Relaxed point defects in BaCu2S2 (Pnma)

Each is one defect in a periodic cell, named by the atoms that it adds and removes. Nearby atoms may have rearranged, and its site needn't be the most stable one. Unless it was free, the lattice is the bulk crystal's, which may come from another functional.

One S vacancy (Ba12Cu24S23, charge +2), relaxed in r2SCAN:
59
Lattice="-9.2349 -4.0259 0 0 -4.0259 -10.3581 0 -12.0776 0" pbc="T T T"
S -7.72 -13.041 -9.952
S -7.754 -9.101 -9.956
Cu -4.956 -17.094 -9.859
Cu -5.353 -13.061 -9.924
Cu -5.393 -9.092 -9.931
Cu -8.686 -11.092 -9.16
Cu -8.924 -19.451 -9.096
Cu -8.954 -14.713 -9.082
S -4.817 -15.122 -8.662
S -4.881 -7.005 -8.662
S -4.747 -11.07 -8.62
Ba -2.223 -13.079 -8.512
Ba -2.316 -9.013 -8.513
Ba -2.184 -5.093 -8.476
Ba -6.855 -17.097 -7.026
Ba -6.815 -13.062 -6.993
Ba -6.826 -9.074 -6.994
S -0.182 -11.076 -6.907
S -0.17 -7.054 -6.906
S -0.162 -2.986 -6.924
Cu -4.1 -15.114 -6.392
Cu -4.145 -7.033 -6.373
Cu -4.076 -11.077 -6.345
S -3.2 -13.106 -5.607
Cu -0.792 -13.095 -5.608
S -3.18 -9.051 -5.597
Cu -0.782 -9.042 -5.613
Cu -0.769 -5.061 -5.602
S -3.176 -5.031 -5.611
S -6.073 -15.106 -4.75
Cu -8.457 -7.062 -4.751
S -6.043 -7.028 -4.784
Cu -8.466 -15.08 -4.737
Cu -8.453 -11.082 -4.744
S -6.062 -11.059 -4.725
Cu -5.151 -13.088 -4.037
Cu -5.126 -9.047 -3.984
Cu -5.162 -5.022 -3.984
S -9.053 -17.117 -3.474
S -9.039 -9.052 -3.464
S -9.059 -13.093 -3.436
Ba -2.415 -11.105 -3.388
Ba -2.402 -7.015 -3.377
Ba -2.398 -3.033 -3.363
Ba -7.003 -7.051 -1.872
Ba -7.035 -15.101 -1.813
Ba -7.043 -11.065 -1.809
S -4.525 -13.078 -1.724
S -4.396 -9.056 -1.724
S -4.423 -5.051 -1.722
Cu -0.715 -9.063 -1.295
Cu -0.532 -5.005 -1.21
Cu -0.532 -1.045 -1.218
Cu -3.861 -7.041 -0.452
Cu -3.814 -3.091 -0.457
S -1.302 -11.051 -0.407
Cu -3.763 -10.988 -0.447
S -1.287 -7.074 -0.4
S -1.439 -3.025 -0.419

One S vacancy (Ba12Cu24S23), loosely relaxed in r2SCAN:
59
Lattice="-9.2349 -4.0259 0 0 -4.0259 -10.3581 0 -12.0776 0" pbc="T T T"
S -7.801 -12.964 -9.961
Cu -7.956 -17.063 -9.913
Cu -5.451 -17.1 -9.864
Cu -5.412 -12.969 -9.938
S -7.779 -9.005 -9.922
Cu -5.365 -9.046 -9.888
Cu -8.681 -11 -9.157
Cu -8.836 -19.181 -9.15
S -4.831 -15.075 -8.635
S -4.768 -11.026 -8.625
S -4.807 -7.017 -8.622
Ba -2.207 -13.025 -8.515
Ba -2.107 -9.061 -8.526
Ba -2.274 -5.021 -8.514
Ba -6.857 -17.064 -6.952
Ba -6.882 -13.057 -7.033
Ba -6.836 -9.028 -6.986
S -0.191 -6.978 -6.891
S -0.188 -2.959 -6.913
S -0.161 -11.051 -6.811
Cu -4.116 -15.058 -6.372
Cu -4.083 -11.049 -6.381
Cu -4.092 -7.026 -6.377
S -3.197 -13.063 -5.587
Cu -0.786 -13.021 -5.592
Cu -0.777 -9.065 -5.571
S -3.179 -9.037 -5.6
S -3.196 -4.995 -5.596
Cu -0.783 -5.01 -5.603
S -6.066 -7.003 -4.769
S -6.082 -15.051 -4.733
Cu -8.489 -15.045 -4.67
Cu -8.47 -11.085 -4.744
S -6.085 -11.052 -4.748
Cu -8.487 -7.024 -4.746
Cu -5.165 -13.051 -3.966
Cu -5.165 -9.035 -3.992
Cu -5.157 -4.985 -3.997
S -9.071 -9.007 -3.451
S -9.074 -17.093 -3.413
S -9.085 -13.047 -3.373
Ba -2.417 -7.015 -3.367
Ba -2.43 -11.054 -3.344
Ba -2.417 -2.992 -3.334
Ba -7.009 -15.08 -1.819
Ba -7.067 -10.984 -1.802
Ba -7.02 -6.995 -1.842
S -4.494 -13.031 -1.688
S -4.456 -9.031 -1.738
S -4.454 -5 -1.731
Cu -0.543 -1.002 -1.153
Cu -0.582 -9.041 -1.123
Cu -0.481 -4.997 -1.136
S -1.431 -7.029 -0.474
Cu -3.876 -11 -0.433
S -1.43 -11.045 -0.399
Cu -3.818 -6.998 -0.444
Cu -3.848 -3.023 -0.418
S -1.476 -2.988 -0.406

One S vacancy (Ba12Cu24S23, charge -2), loosely relaxed in r2SCAN:
59
Lattice="-9.2349 -4.0259 0 0 -4.0259 -10.3581 0 -12.0776 0" pbc="T T T"
Cu -5.46 -16.799 -10.085
S -7.795 -12.96 -9.965
Cu -7.753 -17.046 -9.95
Cu -5.4 -12.969 -9.925
S -7.841 -8.976 -9.914
Cu -5.353 -9.038 -9.89
Cu -8.916 -19.003 -9.346
Cu -8.687 -11.002 -9.163
S -4.725 -14.97 -8.554
S -4.783 -11.03 -8.6
S -4.754 -7.107 -8.603
Ba -2.134 -13.031 -8.493
Ba -2.122 -9.095 -8.505
Ba -2.292 -5.022 -8.498
Ba -6.865 -17.078 -7.154
Ba -6.894 -13.095 -7.052
Ba -6.877 -9.016 -7.021
S -0.201 -7.018 -6.888
S -0.213 -3.025 -6.892
S -0.163 -11.06 -6.775
Cu -4.08 -7.06 -6.376
Cu -4.081 -15.063 -6.313
Cu -4.095 -11.076 -6.347
S -3.154 -13.063 -5.563
Cu -0.755 -13.036 -5.552
S -3.176 -9.058 -5.574
S -3.207 -5.03 -5.562
Cu -0.791 -4.986 -5.606
Cu -0.756 -9.072 -5.538
S -6.103 -15.083 -4.772
S -6.106 -11.065 -4.783
S -6.107 -7.006 -4.799
Cu -8.496 -11.077 -4.737
Cu -8.489 -6.972 -4.747
Cu -8.474 -15.054 -4.648
Cu -5.164 -13.077 -4.008
Cu -5.173 -9.034 -4.039
Cu -5.176 -5 -4.006
S -9.075 -17.083 -3.37
S -9.098 -9.042 -3.433
S -9.088 -13.07 -3.328
Ba -2.408 -11.049 -3.325
Ba -2.401 -7.038 -3.338
Ba -2.394 -3.012 -3.322
S -4.363 -13.09 -1.813
Ba -7.062 -11.008 -1.797
S -4.496 -9.018 -1.769
Ba -7.039 -6.965 -1.838
Ba -6.947 -14.988 -1.749
S -4.476 -5.015 -1.742
Cu -0.504 -5.066 -1.12
Cu -0.552 -0.992 -1.127
Cu -0.508 -9.159 -0.922
S -1.5 -7.059 -0.451
S -1.646 -11.14 -0.414
Cu -3.923 -10.914 -0.425
Cu -3.843 -6.995 -0.432
S -1.465 -3.027 -0.387
Cu -3.848 -2.914 -0.402

One S vacancy (Ba12Cu24S23, charge -1, atomic moments summing to 0.5 μB), loosely relaxed in r2SCAN:
59
Lattice="-9.2349 -4.0259 0 0 -4.0259 -10.3581 0 -12.0776 0" pbc="T T T"
S -7.78 -12.945 -9.966
Cu -7.811 -17.073 -9.928
Cu -5.42 -17.021 -9.948
Cu -5.39 -12.986 -9.932
S -7.805 -8.986 -9.918
Cu -5.362 -9.036 -9.894
Cu -8.873 -19.089 -9.244
Cu -8.672 -10.997 -9.156
S -4.783 -15.023 -8.602
S -4.774 -11.016 -8.618
S -4.785 -7.027 -8.624
Ba -2.162 -13.029 -8.519
Ba -2.113 -9.089 -8.525
Ba -2.264 -5.015 -8.509
Ba -6.85 -17.049 -7.027
Ba -6.87 -13.089 -7.047
Ba -6.854 -9.004 -7.016
S -0.179 -7.006 -6.884
S -0.188 -2.994 -6.904
S -0.157 -11.053 -6.774
Cu -4.078 -15.056 -6.365
Cu -4.08 -11.05 -6.376
Cu -4.086 -7.032 -6.379
S -3.174 -13.054 -5.583
Cu -0.77 -13.029 -5.574
Cu -0.765 -9.062 -5.552
S -3.18 -9.035 -5.592
S -3.195 -5.003 -5.584
Cu -0.779 -4.99 -5.611
S -6.082 -15.064 -4.754
S -6.083 -11.049 -4.762
S -6.085 -6.997 -4.787
Cu -8.473 -15.043 -4.651
Cu -8.466 -11.078 -4.736
Cu -8.481 -6.996 -4.745
Cu -5.163 -13.055 -3.975
Cu -5.171 -9.025 -4.008
Cu -5.158 -4.99 -4.005
S -9.066 -17.09 -3.393
S -9.071 -9.026 -3.446
S -9.079 -13.055 -3.346
Ba -2.409 -11.058 -3.335
Ba -2.397 -7.017 -3.345
Ba -2.398 -2.991 -3.324
Ba -6.983 -15.045 -1.797
S -4.425 -13.063 -1.751
Ba -7.041 -11.012 -1.796
S -4.47 -9.031 -1.752
Ba -7.025 -6.963 -1.838
S -4.46 -4.999 -1.735
Cu -0.473 -5.037 -1.13
Cu -0.543 -0.999 -1.142
Cu -0.552 -9.093 -1.034
S -1.476 -7.036 -0.462
S -1.553 -11.102 -0.415
Cu -3.902 -11.018 -0.426
Cu -3.837 -7.007 -0.441
Cu -3.834 -2.997 -0.414
S -1.453 -3.012 -0.396

One S vacancy (Ba12Cu24S23, charge +1, atomic moments summing to 0.4 μB), relaxed in r2SCAN:
59
Lattice="-9.2349 -4.0259 0 0 -4.0259 -10.3581 0 -12.0776 0" pbc="T T T"
Cu -5.06 -17.119 -9.888
S -7.756 -13.071 -9.947
Cu -5.37 -13.068 -9.932
S -7.776 -9.067 -9.946
Cu -5.396 -9.085 -9.932
Cu -8.851 -19.267 -9.164
Cu -8.907 -14.878 -9.154
Cu -8.684 -11.083 -9.172
S -4.81 -15.121 -8.664
S -4.834 -7.026 -8.653
S -4.773 -11.071 -8.627
Ba -2.229 -13.081 -8.52
Ba -2.272 -9.027 -8.517
Ba -2.181 -5.065 -8.499
Ba -6.879 -17.095 -7.103
Ba -6.83 -13.068 -7.001
Ba -6.837 -9.067 -6.998
S -0.184 -11.074 -6.924
S -0.167 -7.052 -6.911
S -0.168 -2.992 -6.934
Cu -4.107 -15.113 -6.389
Cu -4.083 -11.078 -6.362
Cu -4.129 -7.032 -6.377
S -3.187 -13.103 -5.615
Cu -0.778 -13.086 -5.612
S -3.183 -9.053 -5.6
Cu -0.776 -9.048 -5.61
S -3.168 -5.033 -5.612
Cu -0.761 -5.048 -5.611
S -6.085 -15.109 -4.77
Cu -8.46 -7.037 -4.758
S -6.061 -7.018 -4.802
Cu -8.472 -15.085 -4.741
Cu -8.456 -11.086 -4.741
S -6.068 -11.065 -4.733
Cu -5.161 -13.096 -4.028
Cu -5.161 -9.04 -3.996
Cu -5.17 -5.021 -4.007
S -9.058 -17.108 -3.465
S -9.039 -9.055 -3.466
S -9.071 -13.091 -3.42
Ba -2.413 -11.087 -3.377
Ba -2.405 -7.032 -3.37
Ba -2.4 -3.033 -3.37
Ba -7.008 -7.045 -1.873
Ba -7.03 -15.091 -1.81
Ba -7.035 -11.087 -1.79
S -4.479 -13.085 -1.748
S -4.425 -9.057 -1.737
S -4.439 -5.043 -1.737
Cu -0.612 -9.064 -1.191
Cu -0.532 -5.013 -1.215
Cu -0.539 -1.035 -1.218
Cu -3.782 -11.015 -0.451
Cu -3.812 -3.091 -0.452
S -1.36 -11.067 -0.419
S -1.362 -7.056 -0.418
Cu -3.846 -7.04 -0.443
S -1.439 -3.026 -0.426
